Relaxed crystal structures

Cs3AuSe2 (R-3c), relaxed in PBE:
{"group": "R-3c", "cell": {"a": 9.944, "c": 19.354}, "sites": [["Cs", "18e", 0.2884, 0, 0.25], ["Au", "6b", 0, 0, 0], ["Se", "12c", 0, 0, 0.127]]}

Rb3AuSe2 (R-3c), relaxed in PBE:
{"group": "R-3c", "cell": {"a": 9.478, "c": 18.804}, "sites": [["Rb", "18e", 0.29, 0, 0.25], ["Au", "6b", 0, 0, 0], ["Se", "12c", 0, 0, 0.1306]]}

Cs3AuSe (Cmcm), relaxed in PBE:
{"group": "Cmcm", "cell": {"a": 5.152, "b": 16.82, "c": 12.456}, "sites": [["Se", "4a", 0, 0, 0], ["Au", "4c", 0, 0.2508, 0.25], ["Cs", "4c", 0, 0.906, 0.25], ["Cs", "8f", 0, 0.6336, 0.0612]]}

Cs3AuSe2 (R-3c), no spin, relaxed in PBE:
{"group": "R-3c", "cell": {"a": 9.943, "c": 19.353}, "sites": [["Cs", "18e", 0.2884, 0, 0.25], ["Au", "6b", 0, 0, 0], ["Se", "12c", 0, 0, 0.127]]}

Rb3AuSe2 (Ibam), relaxed in PBE:
{"group": "Ibam", "cell": {"a": 7.809, "b": 13.685, "c": 9.384}, "sites": [["Rb", "4b", 0.5, 0, 0.25], ["Rb", "8g", 0, 0.2098, 0.25], ["Au", "4c", 0, 0, 0], ["Se", "8j", 0.2491, 0.1137, 0]]}
